Relaxed surfaces of TiGeSi (C2/c)

Miller indices refer to the conventional cell with roughly a = 4.9 Å, b = 8.5 Å, c = 5.0 Å, beta = 119.3°. A slab's termination, or an adsorbate's site, needn't be the most stable one. Unless it was free, the lattice is the bulk crystal's, which may come from another functional.

A (11-1) slab (4 Ge, 4 Si and 4 Ti atoms), relaxed in RPBE:
12
Lattice="4.9402 0 0 1.2546 4.8798 0 0 0 22.0721" pbc="T T F"
Ge 3.86 3.206 7.518
Si 1.26 0.352 8.328
Ti 1.287 2.917 8.663
Ti 3.749 0.924 9.482
Si 3.691 3.566 10.003
Ge 1.289 1.53 10.875
Ge 1.264 4.164 11.198
Si 3.802 2.128 12.069
Ti 3.744 4.77 12.59
Ti 1.266 2.777 13.409
Si 4.979 0.462 13.744
Ge 3.633 2.488 14.554

A (11-1) slab with H added as an adsorbate (8 Ge, 1 H, 8 Si and 8 Ti atoms), relaxed in RPBE with the first 14 atoms held:
25
Lattice="-3.6857 4.8798 0 -6.1948 -4.8798 0 0 0 22.0721" pbc="T T F"
Ge -7.275 -1.674 6.268
Ge -2.334 -1.674 6.268
Si -8.621 0.352 7.078
Si -3.68 0.352 7.078
Ti -4.907 -1.963 7.413
Ti -3.653 2.917 7.413
Ti -6.131 0.924 8.232
Ti -1.191 0.924 8.232
Si -7.444 -1.314 8.753
Si -2.503 -1.314 8.753
Ge -4.906 -3.35 9.625
Ge -3.651 1.53 9.625
Ge -4.93 -0.716 9.948
Ge -3.676 4.164 9.948
Si -7.371 -2.713 10.767
Si -6.071 2.143 10.807
Ti -7.36 -0.105 11.323
Ti -2.447 -0.093 11.339
Ti -4.933 -2.109 12.15
Ti -3.68 2.785 12.191
Si -6.082 -4.479 12.524
Si -4.872 0.437 12.498
Ge -7.482 -2.506 13.262
Ge -6.273 2.413 13.287
H -3.652 4.088 13.653

A (11-1) slab with H added as an adsorbate (8 Ge, 1 H, 8 Si and 8 Ti atoms), relaxed in RPBE with the first 14 atoms held:
25
Lattice="-3.6857 4.8798 0 -6.1948 -4.8798 0 0 0 22.0721" pbc="T T F"
Ge -7.275 -1.674 6.268
Ge -2.334 -1.674 6.268
Si -8.621 0.352 7.078
Si -3.68 0.352 7.078
Ti -4.907 -1.963 7.413
Ti -3.653 2.917 7.413
Ti -6.131 0.924 8.232
Ti -1.191 0.924 8.232
Si -7.444 -1.314 8.753
Si -2.503 -1.314 8.753
Ge -4.906 -3.35 9.625
Ge -3.651 1.53 9.625
Ge -4.93 -0.716 9.948
Ge -3.676 4.164 9.948
Si -7.35 -2.746 10.827
Si -6.101 2.123 10.835
Ti -7.39 -0.094 11.335
Ti -2.454 -0.115 11.368
Ti -4.854 -2.058 12.194
Ti -3.677 2.81 12.161
Si -6.148 -4.37 12.486
Si -4.996 0.599 12.512
Ge -7.473 -2.344 13.306
Ge -6.19 2.697 13.51
H -5.96 2.904 15.062

A (11-1) slab with OH added as an adsorbate (8 Ge, 1 H, 1 O, 8 Si and 8 Ti atoms), relaxed in RPBE with the first 14 atoms held:
26
Lattice="-3.6857 4.8798 0 -6.1948 -4.8798 0 0 0 22.0721" pbc="T T F"
Ge -7.275 -1.674 6.268
Ge -2.334 -1.674 6.268
Si -8.621 0.352 7.078
Si -3.68 0.352 7.078
Ti -4.907 -1.963 7.413
Ti -3.653 2.917 7.413
Ti -6.131 0.924 8.232
Ti -1.191 0.924 8.232
Si -7.444 -1.314 8.753
Si -2.503 -1.314 8.753
Ge -4.906 -3.35 9.625
Ge -3.651 1.53 9.625
Ge -4.93 -0.716 9.948
Ge -3.676 4.164 9.948
Si -6.123 2.159 10.728
Si -7.306 -2.739 10.795
Ti -2.431 -0.115 11.326
Ti -7.382 -0.088 11.354
Ti -3.674 2.774 12.136
Ti -4.932 -2.135 12.196
Si -6.123 -4.46 12.502
Si -4.782 0.4 12.63
Ge -6.182 2.386 13.193
Ge -7.554 -2.517 13.262
O -4.808 -0.642 14.067
H -5.672 -0.626 14.518
